Relaxed surfaces of Pd4Al2GaIn (P21)

Miller indices refer to the conventional cell with roughly a = 10.0 Å, b = 5.0 Å, c = 5.0 Å, beta = 89.8°. A slab's termination, or an adsorbate's site, needn't be the most stable one. Unless it was free, the lattice is the bulk crystal's, which may come from another functional.

A (100) slab (4 Al, 2 Ga, 2 In and 8 Pd atoms), relaxed in RPBE:
16
Lattice="5.0547 0 0 0 5.049 0 0 0 22.8584" pbc="T T F"
In 1.781 2.154 7.031
Pd 0.744 4.715 7.486
Ga 3.334 4.763 8.142
Pd 4.315 2.211 8.3
Al 0.766 0.729 9.803
Pd 1.781 3.247 9.801
Al 4.264 3.226 10.648
Pd 3.233 0.734 10.702
Al 1.737 2.267 12.21
Pd 0.706 4.758 12.156
Pd 4.308 2.245 13.057
Al 3.293 4.763 13.055
Pd 1.788 3.281 14.558
Ga 0.807 0.729 14.716
Pd 3.271 0.777 15.372
In 4.309 3.338 15.827

A (100) slab with H added as an adsorbate (4 Al, 2 Ga, 1 H, 2 In and 8 Pd atoms), relaxed in RPBE with the first 10 atoms held:
17
Lattice="0 5.049 0 -5.0547 0 0 0 0 22.8584" pbc="T T F"
In -3.274 2.154 5.781
Pd -4.311 4.715 6.236
Ga -1.72 4.763 6.892
Pd -0.74 2.211 7.05
Al -4.289 0.729 8.553
Pd -3.274 3.247 8.551
Al -0.79 3.226 9.398
Pd -1.821 0.734 9.452
Pd -4.349 4.758 10.906
Al -3.318 2.267 10.96
Pd -0.744 2.231 11.803
Al -1.771 4.745 11.791
Pd -3.295 3.31 13.317
Ga -4.415 0.62 13.472
Pd -1.895 0.812 14.122
H -3.286 1.881 14.479
In -0.793 3.36 14.605

A (100) slab with H added as an adsorbate (4 Al, 2 Ga, 1 H, 2 In and 8 Pd atoms), relaxed in RPBE with the first 10 atoms held:
17
Lattice="0 5.049 0 -5.0547 0 0 0 0 22.8584" pbc="T T F"
In -3.274 2.154 5.781
Pd -4.311 4.715 6.236
Ga -1.72 4.763 6.892
Pd -0.74 2.211 7.05
Al -4.289 0.729 8.553
Pd -3.274 3.247 8.551
Al -0.79 3.226 9.398
Pd -1.821 0.734 9.452
Pd -4.349 4.758 10.906
Al -3.318 2.267 10.96
Pd -0.743 2.24 11.829
Al -1.735 4.771 11.843
Pd -3.281 3.309 13.303
Ga -4.198 0.751 13.438
Pd -1.755 0.787 14.276
In -0.762 3.343 14.639
H -1.16 1.632 15.667

A (100) slab with H added as an adsorbate (4 Al, 2 Ga, 1 H, 2 In and 8 Pd atoms), relaxed in RPBE with the first 10 atoms held:
17
Lattice="0 5.049 0 -5.0547 0 0 0 0 22.8584" pbc="T T F"
In -3.274 2.154 5.781
Pd -4.311 4.715 6.236
Ga -1.72 4.763 6.892
Pd -0.74 2.211 7.05
Al -4.289 0.729 8.553
Pd -3.274 3.247 8.551
Al -0.79 3.226 9.398
Pd -1.821 0.734 9.452
Pd -4.349 4.758 10.906
Al -3.318 2.267 10.96
Pd -0.756 2.234 11.833
Al -1.748 4.759 11.798
Pd -3.219 3.28 13.311
Ga -4.139 0.754 13.431
Pd -1.69 0.824 14.228
In -0.659 3.311 14.565
H -1.126 5.025 15.572

A (100) slab with CO added as an adsorbate (4 Al, 1 C, 2 Ga, 2 In, 1 O and 8 Pd atoms), relaxed in RPBE with the first 10 atoms held:
18
Lattice="0 5.049 0 -5.0547 0 0 0 0 22.8584" pbc="T T F"
In -3.274 2.154 5.781
Pd -4.311 4.715 6.236
Ga -1.72 4.763 6.892
Pd -0.74 2.211 7.05
Al -4.289 0.729 8.553
Pd -3.274 3.247 8.551
Al -0.79 3.226 9.398
Pd -1.821 0.734 9.452
Pd -4.349 4.758 10.906
Al -3.318 2.267 10.96
Pd -0.75 2.216 11.854
Al -1.739 4.84 11.856
Pd -3.194 3.328 13.273
Ga -4.169 0.769 13.428
Pd -1.757 0.873 14.422
In -0.641 3.404 14.461
C -2.094 0.991 16.363
O -2.371 0.988 17.485
